Relaxed surfaces of CsTe2Rh14 (P4/mmm)

Miller indices refer to the conventional cell with roughly a = 3.9 Å, c = 19.8 Å. A slab's termination, or an adsorbate's site, needn't be the most stable one. Unless it was free, the lattice is the bulk crystal's, which may come from another functional.

A (001) slab (2 Cs, 28 Rh and 4 Te atoms), relaxed in r2SCAN+rVV10:
34
Lattice="5.4394 0 0 0 5.4394 0 0 0 36.2147" pbc="T T F"
Cs 0 0 8.318
Te 2.72 0 10.764
Te 0 2.72 10.764
Rh 1.358 1.358 12.499
Rh 4.081 1.358 12.499
Rh 1.358 4.081 12.499
Rh 4.081 4.081 12.499
Rh 0 0 14.392
Rh 2.72 0 14.371
Rh 0 2.72 14.371
Rh 2.72 2.72 14.387
Rh 1.36 1.36 16.234
Rh 4.079 1.36 16.234
Rh 1.36 4.079 16.234
Rh 4.079 4.079 16.234
Rh 0 0 18.107
Rh 2.72 0 18.107
Rh 0 2.72 18.107
Rh 2.72 2.72 18.107
Rh 1.36 1.36 19.981
Rh 4.08 1.36 19.981
Rh 1.36 4.08 19.981
Rh 4.08 4.08 19.981
Rh 0 0 21.827
Rh 2.72 0 21.844
Rh 0 2.72 21.844
Rh 2.72 2.72 21.823
Rh 1.362 1.362 23.716
Rh 4.078 1.362 23.716
Rh 1.362 4.078 23.716
Rh 4.078 4.078 23.716
Te 2.72 0 25.45
Te 0 2.72 25.45
Cs 2.72 2.72 27.897

A (111) slab (4 Cs, 56 Rh and 8 Te atoms), relaxed in r2SCAN+rVV10 with the first 25 atoms held:
68
Lattice="5.4394 0 0 2.7197 20.0203 0 0 0 26.9034" pbc="T T F"
Rh 4.08 15.198 11.647
Rh 6.799 15.198 11.647
Rh 5.439 5.748 11.723
Rh 2.72 5.777 11.727
Rh 2.72 9.456 12.232
Rh 5.439 9.456 12.232
Rh 2.72 13.135 12.736
Rh 5.439 13.164 12.74
Rh 1.36 3.713 12.817
Rh 4.08 3.713 12.817
Te 5.439 16.728 13.229
Rh 1.36 7.414 13.324
Rh 4.08 7.414 13.324
Cs 2.72 19.281 13.579
Rh 4.08 11.128 13.834
Rh 6.799 11.128 13.834
Te 2.72 1.815 13.929
Rh 4.08 14.829 14.341
Rh 6.799 14.829 14.341
Rh 2.72 5.379 14.418
Rh 5.439 5.408 14.422
Rh 2.72 9.086 14.926
Rh 5.439 9.086 14.926
Rh 2.72 12.794 15.435
Rh 5.439 12.765 15.431
Cs 5.439 1.879 7.224
Te 2.72 4.144 7.789
Rh 4.087 11.837 8.634
Rh 6.792 11.837 8.634
Rh 4.132 15.324 8.939
Rh 6.747 15.324 8.939
Rh 2.72 6.331 9.111
Rh 5.439 6.246 9.188
Rh 2.72 9.821 9.62
Rh 5.439 9.821 9.603
Rh 1.382 4.159 10.047
Rh 4.057 4.159 10.047
Rh 2.72 13.501 10.085
Rh 5.439 13.482 10.114
Te 2.72 17.022 10.186
Cs 5.439 19.638 10.42
Rh 1.352 7.834 10.655
Rh 4.088 7.834 10.655
Te 5.439 2.243 11.079
Rh 4.08 11.486 11.197
Rh 6.799 11.486 11.197
Rh 1.35 3.32 15.555
Rh 4.089 3.32 15.555
Rh 1.362 7.054 15.963
Rh 4.078 7.054 15.963
Te 2.72 16.31 16.058
Rh 4.074 10.714 16.514
Rh 6.805 10.714 16.514
Te 5.439 1.496 16.988
Rh 2.72 5.056 17.046
Rh 5.439 5.045 17.076
Rh 4.098 14.394 17.082
Rh 6.781 14.394 17.082
Rh 5.439 8.722 17.536
Rh 2.72 8.723 17.553
Cs 5.439 18.284 17.891
Rh 2.72 12.314 17.969
Rh 5.439 12.262 18.048
Rh 1.408 3.217 18.231
Rh 4.031 3.217 18.231
Rh 1.368 6.708 18.525
Rh 4.071 6.708 18.525
Te 5.439 14.508 19.286

A (101) slab (6 Cs, 84 Rh and 12 Te atoms), relaxed in r2SCAN+rVV10:
102
Lattice="7.6925 0 0 0 20.2042 0 0 0 27.7077" pbc="T T F"
Te 1.916 4.217 7.336
Te 5.777 4.217 7.336
Rh 0 9.79 8.513
Rh 1.901 11.584 8.828
Rh 5.792 11.584 8.828
Cs 0 0.732 9.003
Cs 3.846 0.781 8.976
Rh 0 4.012 9.025
Rh 3.846 4.046 9.004
Rh 0 13.301 9.133
Rh 3.846 13.291 9.128
Rh 1.91 14.98 9.22
Rh 5.783 14.98 9.22
Rh 1.917 5.822 9.431
Rh 5.776 5.822 9.431
Rh 0 7.602 9.835
Rh 3.846 7.585 9.879
Rh 1.961 9.376 10.172
Rh 5.731 9.376 10.172
Rh 3.846 11.159 10.543
Rh 0 11.195 10.632
Rh 1.924 3.558 10.75
Rh 5.768 3.558 10.75
Rh 1.945 13.076 10.967
Rh 5.748 13.076 10.967
Rh 3.846 5.335 11.219
Rh 0 5.353 11.207
Rh 0 14.954 11.187
Rh 3.846 14.955 11.195
Te 1.918 16.641 11.2
Te 5.774 16.641 11.2
Rh 1.919 7.172 11.64
Rh 5.773 7.172 11.64
Rh 0 9.013 12.043
Rh 3.846 9.026 12.027
Te 1.923 1.408 12.216
Te 5.77 1.408 12.216
Rh 1.924 10.904 12.42
Rh 5.768 10.904 12.42
Rh 0 3.075 12.718
Rh 3.846 3.076 12.693
Rh 0 12.748 12.762
Rh 3.846 12.748 12.778
Rh 1.923 4.904 13.081
Rh 5.77 4.904 13.081
Rh 1.917 14.63 13.105
Rh 5.775 14.63 13.105
Rh 0 6.782 13.474
Rh 3.846 6.787 13.471
Cs 3.846 18.737 13.848
Rh 1.923 8.638 13.854
Rh 5.769 8.638 13.854
Cs 0 18.743 13.86
Rh 0 10.488 14.237
Rh 3.846 10.493 14.234
Rh 1.929 2.646 14.603
Rh 5.764 2.646 14.603
Rh 1.923 12.372 14.627
Rh 5.769 12.372 14.627
Rh 0 4.528 14.929
Rh 3.846 4.528 14.946
Rh 0 14.199 15.015
Rh 3.846 14.2 14.99
Rh 1.922 6.371 15.288
Rh 5.771 6.371 15.288
Te 1.923 15.868 15.491
Te 5.769 15.868 15.491
Rh 0 8.249 15.681
Rh 3.846 8.262 15.664
Rh 1.927 10.103 16.068
Rh 5.766 10.103 16.068
Te 1.928 0.635 16.508
Te 5.765 0.635 16.508
Rh 0 2.321 16.513
Rh 3.846 2.322 16.52
Rh 0 11.94 16.489
Rh 3.846 11.922 16.501
Rh 1.901 4.199 16.74
Rh 5.791 4.199 16.74
Rh 1.922 13.718 16.957
Rh 5.771 13.718 16.957
Rh 3.846 6.08 17.076
Rh 0 6.116 17.165
Rh 1.885 7.899 17.535
Rh 5.807 7.899 17.535
Rh 0 9.691 17.829
Rh 3.846 9.673 17.873
Rh 1.93 11.454 18.276
Rh 5.763 11.454 18.276
Rh 1.937 2.295 18.488
Rh 5.756 2.295 18.488
Rh 0 3.985 18.58
Rh 3.846 3.974 18.574
Rh 0 13.23 18.704
Rh 3.846 13.263 18.683
Cs 0 16.494 18.732
Cs 3.846 16.544 18.705
Rh 1.945 5.691 18.88
Rh 5.747 5.691 18.88
Rh 3.846 7.485 19.194
Te 1.931 13.059 20.371
Te 5.762 13.059 20.371

A (113) slab (5 Cs, 70 Rh and 10 Te atoms), relaxed in r2SCAN+rVV10 with the first 31 atoms held:
85
Lattice="5.4394 0 0 2.7197 21.4473 0 0 0 28.6791" pbc="T T F"
Rh 5.439 10.536 12.118
Rh 2.72 10.563 12.129
Rh 1.36 0.362 12.344
Rh 4.08 0.362 12.344
Rh 1.36 8.318 12.676
Rh 4.08 8.318 12.676
Te 5.439 19.693 12.943
Rh 2.72 6.068 13.22
Rh 5.439 6.068 13.22
Te 2.72 13.89 13.497
Rh 1.36 3.817 13.765
Rh 4.08 3.817 13.765
Rh 4.08 11.773 14.097
Rh 6.799 11.773 14.097
Rh 2.72 1.572 14.312
Rh 5.439 1.599 14.323
Cs 5.439 16.274 14.478
Rh 2.72 9.502 14.633
Rh 5.439 9.529 14.644
Rh 4.08 20.775 14.859
Rh 6.799 20.775 14.859
Rh 1.36 7.284 15.191
Rh 4.08 7.284 15.191
Te 2.72 18.658 15.459
Rh 2.72 5.033 15.736
Rh 5.439 5.033 15.736
Te 5.439 12.856 16.013
Rh 1.36 2.783 16.28
Rh 4.08 2.783 16.28
Rh 4.08 10.738 16.612
Rh 6.799 10.738 16.612
Cs 2.72 3.867 6.186
Te 2.72 14.176 6.804
Rh 5.439 8.041 8.369
Rh 2.72 8.052 8.356
Rh 1.349 5.877 8.845
Rh 4.09 5.877 8.845
Rh 4.057 13.505 8.832
Rh 6.822 13.505 8.832
Rh 5.439 3.678 9.35
Cs 2.72 17.082 9.298
Rh 2.72 3.709 9.39
Rh 2.72 11.462 9.701
Rh 5.439 11.508 9.659
Rh 1.378 1.518 9.853
Rh 4.061 1.518 9.853
Rh 1.359 9.314 10.18
Rh 4.08 9.314 10.18
Te 2.72 20.831 10.278
Te 5.439 14.814 10.554
Rh 2.72 7.071 10.777
Rh 5.439 7.074 10.789
Rh 1.358 4.838 11.317
Rh 4.082 4.838 11.317
Rh 4.092 12.817 11.536
Rh 6.787 12.817 11.536
Rh 2.72 2.603 11.821
Rh 5.439 2.608 11.832
Rh 5.439 0.539 16.789
Rh 2.72 0.551 16.817
Rh 2.72 8.496 17.096
Rh 5.439 8.5 17.121
Rh 4.092 19.72 17.411
Rh 6.787 19.72 17.411
Rh 1.36 6.246 17.629
Rh 4.08 6.246 17.629
Rh 2.72 3.999 18.224
Rh 5.439 4.001 18.225
Te 5.439 17.743 18.408
Rh 1.362 1.798 18.717
Rh 4.078 1.798 18.717
Te 2.72 11.723 18.69
Rh 1.354 9.563 19.095
Rh 4.085 9.563 19.095
Rh 2.72 21.09 19.223
Rh 5.439 21.053 19.274
Rh 2.72 7.427 19.596
Rh 5.439 7.398 19.563
Cs 2.72 15.47 19.596
Rh 1.371 5.249 20.054
Rh 4.068 5.249 20.054
Rh 4.055 19.058 20.119
Rh 6.824 19.058 20.119
Te 2.72 18.334 22.132
Cs 5.439 8.201 22.533

A (113) slab (5 Cs, 70 Rh and 10 Te atoms), relaxed in r2SCAN+rVV10 with the first 32 atoms held:
85
Lattice="5.4394 0 0 2.7197 21.4473 0 0 0 29.2237" pbc="T T F"
Rh 5.439 2.607 12.341
Rh 2.72 2.634 12.352
Cs 2.72 17.309 12.507
Rh 5.439 10.536 12.662
Rh 2.72 10.563 12.674
Rh 1.36 0.362 12.889
Rh 4.08 0.362 12.889
Rh 1.36 8.318 13.22
Rh 4.08 8.318 13.22
Te 5.439 19.693 13.488
Rh 2.72 6.068 13.765
Rh 5.439 6.068 13.765
Te 2.72 13.89 14.042
Rh 1.36 3.817 14.31
Rh 4.08 3.817 14.31
Rh 4.08 11.773 14.642
Rh 6.799 11.773 14.642
Rh 2.72 1.572 14.857
Rh 5.439 1.599 14.868
Cs 5.439 16.274 15.023
Rh 2.72 9.502 15.178
Rh 5.439 9.529 15.189
Rh 4.08 20.775 15.404
Rh 6.799 20.775 15.404
Rh 1.36 7.284 15.736
Rh 4.08 7.284 15.736
Te 2.72 18.658 16.003
Rh 2.72 5.033 16.28
Rh 5.439 5.033 16.28
Te 5.439 12.856 16.557
Rh 1.36 2.783 16.825
Rh 4.08 2.783 16.825
Rh 1.368 10.273 8.375
Rh 4.072 10.273 8.375
Te 2.72 15.614 8.429
Cs 5.439 18.405 8.828
Rh 2.72 8.085 8.851
Rh 5.439 8.085 8.871
Rh 1.349 5.893 9.388
Rh 4.09 5.893 9.388
Rh 4.054 13.668 9.487
Rh 6.825 13.668 9.487
Rh 2.72 3.686 9.903
Rh 5.439 3.665 9.897
Rh 2.72 11.572 10.178
Rh 5.439 11.581 10.173
Rh 1.383 1.512 10.388
Rh 4.056 1.512 10.388
Rh 1.364 9.323 10.765
Rh 4.075 9.323 10.765
Te 2.72 20.807 10.787
Te 5.439 14.869 11.232
Rh 2.72 7.078 11.315
Rh 5.439 7.069 11.33
Rh 1.364 4.85 11.837
Rh 4.076 4.85 11.837
Rh 4.082 12.832 12.107
Rh 6.797 12.832 12.107
Rh 1.368 10.759 17.196
Rh 4.071 10.759 17.196
Rh 5.439 0.539 17.327
Rh 2.72 0.552 17.368
Rh 2.72 8.489 17.621
Rh 5.439 8.485 17.65
Rh 4.092 19.714 17.952
Rh 6.787 19.714 17.952
Rh 1.36 6.216 18.198
Rh 4.08 6.216 18.198
Rh 2.72 4.033 18.733
Rh 5.439 4.023 18.732
Te 5.439 17.752 18.961
Rh 1.361 1.811 19.254
Rh 4.078 1.811 19.254
Te 2.72 11.652 19.312
Rh 1.339 9.491 19.666
Rh 4.101 9.491 19.666
Rh 2.72 21.096 19.761
Rh 5.439 21.06 19.808
Cs 2.72 15.439 19.991
Rh 5.439 7.313 20.072
Rh 2.72 7.39 20.082
Rh 4.053 19.066 20.663
Rh 6.825 19.066 20.663
Te 2.72 18.224 22.633
Cs 5.439 8.773 22.903

A (211) slab (6 Cs, 84 Rh and 12 Te atoms), relaxed in r2SCAN+rVV10 with the first 40 atoms held:
102
Lattice="8.6005 0 0 -3.4402 19.9092 0 0 0 26.9239" pbc="T T F"
Rh 0.86 6.672 11.568
Rh -0.86 16.064 11.617
Rh 5.16 4.812 11.73
Rh 3.44 14.174 11.781
Te 0.86 3.088 11.879
Rh -0.86 12.342 11.94
Rh 3.44 10.475 12.102
Rh -0.86 8.608 12.264
Te -2.58 17.861 12.325
Rh 3.44 6.775 12.423
Rh 1.72 16.138 12.474
Rh 7.74 4.886 12.587
Rh 6.02 14.277 12.636
Rh 1.72 12.416 12.797
Cs 3.44 0.594 12.959
Rh 6.02 10.549 12.959
Rh 1.72 8.682 13.121
Rh 6.02 6.821 13.282
Rh 4.3 16.212 13.331
Rh 1.72 4.96 13.443
Rh 0 14.323 13.495
Te 6.02 3.237 13.593
Rh 4.3 12.49 13.654
Rh 0 10.623 13.816
Rh 4.3 8.756 13.978
Te 2.58 18.01 14.038
Rh 0 6.924 14.136
Rh -1.72 16.286 14.188
Rh 4.3 5.035 14.3
Rh 2.58 14.426 14.349
Rh -1.72 12.565 14.511
Cs 0 0.743 14.672
Rh 2.58 10.698 14.672
Rh 6.88 8.831 14.834
Rh 2.58 6.969 14.996
Rh 0.86 16.361 15.045
Rh 6.88 5.109 15.157
Rh 5.16 14.471 15.209
Te 2.58 3.385 15.307
Rh 0.86 12.639 15.367
Cs 3.659 11.657 6.264
Rh -1.977 14.47 7.768
Te 4.751 16.207 8.19
Rh 1.74 13.74 8.522
Rh 6.129 12.046 8.712
Rh 1.735 10.174 8.867
Rh 6.071 8.328 9.026
Rh -0.019 15.521 8.986
Rh 6.185 4.898 9.166
Rh 1.732 6.536 9.186
Rh 4.333 13.829 9.173
Rh 0.037 12.084 9.444
Rh 4.365 10.255 9.62
Cs 3.898 19.888 9.719
Te 4.402 3.237 9.757
Rh 0.028 8.406 9.762
Rh 2.603 15.818 9.793
Rh 4.278 6.585 9.904
Rh -0.046 4.821 9.992
Rh -1.71 14.025 10.187
Rh 2.645 12.139 10.255
Te 0.837 17.588 10.341
Rh -1.663 10.324 10.39
Rh 2.629 8.5 10.574
Rh 2.584 4.726 10.808
Rh 6.911 6.661 10.775
Rh 5.109 15.981 10.758
Rh 0.888 14.108 11
Rh 5.161 12.263 11.154
Rh 0.855 10.401 11.31
Rh 5.168 8.532 11.454
Rh 5.172 10.766 15.466
Rh 0.862 8.921 15.627
Rh 5.135 7.067 15.832
Rh -0.915 14.549 16.038
Rh 3.438 16.436 15.973
Te -0.883 18.094 16.03
Rh 0.847 5.158 16.062
Rh 3.404 12.681 16.188
Rh -0.886 10.841 16.377
Rh 3.381 9.013 16.504
Rh -0.911 7.152 16.672
Rh 1.718 14.576 16.829
Rh -2.612 16.389 16.795
Rh 3.431 5.286 16.95
Rh 5.996 12.753 16.996
Te 7.63 3.638 17.249
Rh 1.683 10.916 17.17
Rh 5.994 9.071 17.305
Cs 5.486 0.026 17.365
Rh 1.69 7.253 17.453
Rh 0.049 16.296 17.6
Rh 5.978 5.501 17.747
Rh 4.25 14.554 17.675
Rh -0.031 12.845 17.758
Rh 4.279 10.973 17.889
Rh -0.026 9.112 18.068
Rh 4.236 7.456 18.293
Te 4.084 17.003 18.443
Rh 0 5.686 18.521
Cs 1.853 2.419 19.125
Te 4.106 5.213 19.497

A (112) slab (4 Cs, 56 Rh and 8 Te atoms), relaxed in r2SCAN+rVV10 with the first 27 atoms held:
68
Lattice="5.4394 0 0 0 20.567 0 0 0 26.7374" pbc="T T F"
Rh 0 7.406 11.495
Rh 2.72 7.406 11.495
Cs 0 17.69 11.495
Rh 1.36 13.176 11.667
Rh 4.08 13.176 11.667
Te 2.72 20.176 12.176
Rh 1.36 5.239 12.31
Rh 4.08 5.239 12.31
Rh 0 11.015 12.484
Rh 2.72 10.987 12.477
Rh 0 3.106 13.135
Rh 2.72 3.078 13.128
Rh 1.36 8.854 13.302
Rh 4.08 8.854 13.302
Te 0 14.485 13.436
Rh 1.36 0.917 13.945
Rh 4.08 0.917 13.945
Rh 0 6.687 14.117
Rh 2.72 6.687 14.117
Cs 2.72 16.971 14.117
Rh 1.36 12.457 14.29
Rh 4.08 12.457 14.29
Te 0 19.456 14.799
Rh 1.36 4.52 14.933
Rh 4.08 4.52 14.933
Rh 0 10.268 15.099
Rh 2.72 10.296 15.107
Te 0 15.5 7.697
Cs 2.72 18.222 7.766
Rh 1.407 2.588 8.768
Rh 4.033 2.588 8.768
Rh 0 8.059 9.023
Rh 2.72 8.062 9.036
Rh 1.336 13.711 9.003
Rh 4.104 13.711 9.003
Te 0 0.515 9.255
Rh 1.37 5.939 9.742
Rh 4.069 5.939 9.742
Rh 0 11.684 9.928
Rh 2.72 11.708 9.928
Rh 0 3.854 10.525
Rh 2.72 3.836 10.551
Te 2.72 15.11 10.586
Rh 1.348 9.569 10.673
Rh 4.091 9.569 10.673
Rh 1.348 1.609 11.27
Rh 4.091 1.609 11.27
Rh 0 2.328 15.705
Rh 2.72 2.362 15.71
Rh 1.359 8.11 15.87
Rh 4.081 8.11 15.87
Te 2.72 13.708 16.259
Rh 1.372 0.171 16.596
Rh 4.068 0.171 16.596
Rh 0 5.94 16.714
Rh 2.72 5.933 16.737
Rh 1.347 11.596 16.914
Rh 4.092 11.596 16.914
Rh 1.358 3.813 17.465
Rh 4.081 3.813 17.465
Rh 0 9.518 17.659
Rh 2.72 9.524 17.666
Cs 0 17.153 17.978
Rh 0 1.76 18.211
Rh 2.72 1.779 18.275
Rh 1.367 7.422 18.369
Rh 4.072 7.422 18.369
Te 2.72 19.782 18.6

A (112) slab (4 Cs, 56 Rh and 8 Te atoms), relaxed in r2SCAN+rVV10 with the first 26 atoms held:
68
Lattice="5.4394 0 0 0 20.567 0 0 0 26.2281" pbc="T T F"
Te 0 15.923 11.121
Rh 1.36 2.356 11.63
Rh 4.08 2.356 11.63
Rh 0 8.126 11.803
Rh 2.72 8.126 11.803
Cs 2.72 18.409 11.803
Rh 1.36 13.895 11.975
Rh 4.08 13.895 11.975
Te 0 0.328 12.484
Rh 1.36 5.959 12.618
Rh 4.08 5.959 12.618
Rh 0 11.707 12.785
Rh 2.72 11.735 12.792
Rh 0 3.797 13.436
Rh 2.72 3.825 13.443
Rh 1.36 9.573 13.61
Rh 4.08 9.573 13.61
Te 2.72 15.204 13.744
Rh 1.36 1.637 14.253
Rh 4.08 1.637 14.253
Rh 0 7.406 14.425
Rh 2.72 7.406 14.425
Cs 0 17.69 14.425
Rh 1.36 13.176 14.598
Rh 4.08 13.176 14.598
Te 2.72 20.176 15.107
Cs 0 19.236 8.079
Te 2.72 16.44 8.177
Rh 0 5.314 8.341
Rh 2.72 5.262 8.382
Rh 1.369 10.983 8.547
Rh 4.071 10.983 8.547
Rh 1.312 3.206 9.017
Rh 4.127 3.206 9.017
Rh 0 8.869 9.265
Rh 2.72 8.854 9.258
Rh 1.368 14.602 9.39
Rh 4.072 14.602 9.39
Te 2.72 1.127 9.652
Rh 1.352 6.75 10.01
Rh 4.087 6.75 10.01
Rh 0 12.506 10.16
Rh 2.72 12.496 10.168
Rh 0 4.551 10.845
Rh 2.72 4.532 10.873
Rh 1.364 10.306 11.027
Rh 4.075 10.306 11.027
Rh 1.355 5.226 15.201
Rh 4.084 5.226 15.201
Rh 0 11 15.355
Rh 2.72 10.981 15.383
Rh 0 3.036 16.06
Rh 2.72 3.026 16.068
Rh 1.367 8.783 16.218
Rh 4.072 8.783 16.218
Te 0 14.405 16.576
Rh 1.352 0.93 16.838
Rh 4.087 0.93 16.838
Rh 0 6.678 16.97
Rh 2.72 6.663 16.963
Rh 1.408 12.326 17.211
Rh 4.032 12.326 17.211
Rh 1.351 4.549 17.681
Rh 4.088 4.549 17.681
Rh 0 10.27 17.847
Rh 2.72 10.218 17.887
Cs 2.72 16.863 18.149
Te 0 19.659 18.051

A (210) slab (6 Cs, 84 Rh and 12 Te atoms), relaxed in r2SCAN+rVV10 with the first 34 atoms held:
102
Lattice="8.6005 0 0 0 19.8347 0 0 0 25.8405" pbc="T T F"
Cs 5.16 0 11.63
Rh 0.86 4.308 11.63
Rh 5.16 6.204 11.63
Rh 0.86 8.043 11.63
Rh 5.16 9.917 11.63
Rh 0.86 11.791 11.63
Rh 5.16 13.631 11.63
Rh 0.86 15.527 11.63
Te 7.74 2.578 12.49
Rh 3.44 4.308 12.49
Rh 7.74 6.175 12.49
Rh 3.44 8.043 12.49
Rh 7.74 9.917 12.49
Rh 3.44 11.791 12.49
Rh 7.74 13.66 12.49
Rh 3.44 15.527 12.49
Te 7.74 17.257 12.49
Cs 1.72 0 13.35
Rh 6.02 4.308 13.35
Rh 1.72 6.204 13.35
Rh 6.02 8.043 13.35
Rh 1.72 9.917 13.35
Rh 6.02 11.791 13.35
Rh 1.72 13.631 13.35
Rh 6.02 15.527 13.35
Te 4.3 2.578 14.21
Rh 0 4.308 14.21
Rh 4.3 6.175 14.21
Rh 0 8.043 14.21
Rh 4.3 9.917 14.21
Rh 0 11.791 14.21
Rh 4.3 13.66 14.21
Rh 0 15.527 14.21
Te 4.3 17.257 14.21
Cs 3.84 0 7.511
Rh 7.896 4.694 8.172
Rh 7.896 15.141 8.172
Rh 3.456 6.297 8.391
Rh 7.797 8.029 8.385
Rh 3.446 9.917 8.374
Rh 7.797 11.806 8.385
Rh 3.456 13.538 8.391
Te 6.092 2.961 8.539
Te 6.092 16.874 8.539
Rh 1.673 4.587 8.959
Rh 1.673 15.248 8.959
Rh 6 6.248 9.106
Rh 1.753 8.067 9.138
Rh 6.084 9.917 9.146
Rh 1.753 11.768 9.138
Rh 6 13.586 9.106
Cs 8.469 0 9.349
Rh 4.305 4.33 9.815
Rh 4.305 15.505 9.815
Rh 4.36 8.099 9.94
Rh 0.046 9.917 9.906
Rh 4.36 11.736 9.94
Rh 0.029 6.236 9.996
Rh 0.029 13.599 9.996
Te 2.497 2.623 10.481
Te 2.497 17.212 10.481
Rh 6.872 4.271 10.709
Rh 6.872 15.563 10.709
Rh 2.617 6.191 10.842
Rh 6.892 8.043 10.823
Rh 2.577 9.917 10.825
Rh 6.892 11.792 10.823
Rh 2.617 13.644 10.842
Rh 2.579 8.067 15.014
Rh 6.886 9.917 15.01
Rh 2.579 11.768 15.014
Rh 2.568 4.291 15.105
Rh 6.859 6.187 15.051
Rh 6.859 13.648 15.051
Rh 2.568 15.544 15.105
Rh 0.796 6.197 15.901
Rh 5.115 8.068 15.907
Rh 0.824 9.917 15.914
Rh 5.115 11.767 15.907
Rh 0.796 13.637 15.901
Cs 6.754 0 15.983
Rh 5.152 4.31 15.966
Rh 5.152 15.524 15.966
Te 0.873 2.661 16.234
Te 0.873 17.173 16.234
Rh 3.419 6.251 16.679
Rh 7.701 8.056 16.694
Rh 3.401 9.917 16.712
Rh 7.701 11.779 16.694
Rh 3.419 13.583 16.679
Rh 7.7 4.411 16.804
Rh 7.7 15.424 16.804
Rh 6.002 9.917 17.443
Rh 5.955 6.288 17.529
Rh 1.688 8.045 17.451
Rh 1.688 11.79 17.451
Rh 5.955 13.547 17.529
Rh 1.752 4.626 17.629
Rh 1.752 15.209 17.629
Cs 3.084 0 18.081
Te 5.754 3.86 18.435
Te 5.754 15.974 18.435

A (101) slab (3 Cs, 42 Rh and 6 Te atoms), relaxed in r2SCAN+rVV10 with the first 21 atoms held:
51
Lattice="3.8462 0 0 0 20.2042 0 0 0 28.2849" pbc="T T F"
Rh 1.923 3.497 11.966
Rh 0 14.877 12.214
Rh 0 5.359 12.327
Te 1.923 16.575 12.543
Rh 1.923 7.164 12.677
Rh 0 9.004 13.034
Rh 1.923 10.844 13.391
Te 1.923 1.432 13.525
Rh 0 12.649 13.741
Rh 0 3.131 13.854
Rh 1.923 14.511 14.102
Rh 1.923 4.964 14.209
Rh 0 6.798 14.565
Rh 1.923 8.638 14.922
Cs 0 18.74 14.922
Rh 0 10.478 15.279
Rh 1.923 12.312 15.634
Rh 1.923 2.764 15.742
Rh 0 14.145 15.99
Rh 0 4.626 16.103
Te 1.923 15.843 16.319
Rh 1.923 4.581 8.186
Rh 0 6.18 8.701
Rh 1.923 7.897 9.042
Rh 0 9.732 9.382
Te 1.923 2.336 9.455
Rh 1.923 11.559 9.756
Rh 0 3.901 10.047
Rh 0 13.333 10.113
Rh 1.923 15.09 10.345
Rh 1.923 5.714 10.499
Cs 0 19.522 10.701
Rh 0 7.579 10.857
Rh 1.923 9.378 11.173
Rh 0 11.17 11.547
Rh 1.923 13.025 11.909
Rh 1.923 6.445 16.409
Rh 0 8.295 16.747
Rh 1.923 10.127 17.122
Rh 0 11.959 17.513
Rh 0 2.55 17.62
Te 1.923 0.873 17.683
Rh 1.923 4.326 17.875
Rh 1.923 13.764 17.924
Rh 0 6.146 18.213
Rh 1.923 7.947 18.536
Rh 0 9.731 18.897
Rh 1.923 11.527 19.302
Cs 0 16.6 19.559
Rh 0 13.336 19.674
Te 1.923 13.178 21.353

A (110) slab (4 Cs, 56 Rh and 8 Te atoms), relaxed in r2SCAN+rVV10 with the first 34 atoms held:
68
Lattice="5.4394 0 0 0 19.8347 0 0 0 25.899" pbc="T T F"
Rh 1.36 4.308 10.91
Rh 4.08 4.308 10.91
Rh 1.36 8.043 10.91
Rh 4.08 8.043 10.91
Rh 1.36 11.791 10.91
Rh 4.08 11.791 10.91
Rh 1.36 15.527 10.91
Rh 4.08 15.527 10.91
Cs 0 0 12.27
Te 2.72 2.578 12.27
Rh 0 6.204 12.27
Rh 2.72 6.175 12.27
Rh 0 9.917 12.27
Rh 2.72 9.917 12.27
Rh 0 13.631 12.27
Rh 2.72 13.66 12.27
Te 2.72 17.257 12.27
Rh 1.36 4.308 13.629
Rh 4.08 4.308 13.629
Rh 1.36 8.043 13.629
Rh 4.08 8.043 13.629
Rh 1.36 11.791 13.629
Rh 4.08 11.791 13.629
Rh 1.36 15.527 13.629
Rh 4.08 15.527 13.629
Cs 2.72 0 14.989
Te 0 2.578 14.989
Rh 0 6.175 14.989
Rh 2.72 6.204 14.989
Rh 0 9.917 14.989
Rh 2.72 9.917 14.989
Rh 2.72 13.631 14.989
Rh 0 13.66 14.989
Te 0 17.257 14.989
Cs 2.72 0 8.223
Rh 1.408 4.528 8.207
Rh 4.031 4.528 8.207
Rh 1.408 15.307 8.207
Rh 4.031 15.307 8.207
Rh 1.368 8.029 8.339
Rh 4.072 8.029 8.339
Rh 1.368 11.805 8.339
Rh 4.072 11.805 8.339
Te 0 2.682 9.237
Te 0 17.152 9.237
Rh 0 9.917 9.539
Rh 0 6.193 9.59
Rh 2.72 6.204 9.609
Rh 2.72 9.917 9.556
Rh 0 13.641 9.59
Rh 2.72 13.631 9.609
Rh 1.362 8.045 16.344
Rh 4.077 8.045 16.344
Rh 1.362 11.79 16.344
Rh 4.077 11.79 16.344
Rh 1.37 4.297 16.374
Rh 4.069 4.297 16.374
Rh 1.37 15.538 16.374
Rh 4.069 15.538 16.374
Rh 2.72 9.917 17.537
Rh 0 6.235 17.552
Rh 2.72 6.219 17.624
Rh 0 9.917 17.574
Rh 0 13.599 17.552
Rh 2.72 13.615 17.624
Cs 0 0 18.335
Te 2.72 3.745 18.506
Te 2.72 16.089 18.506
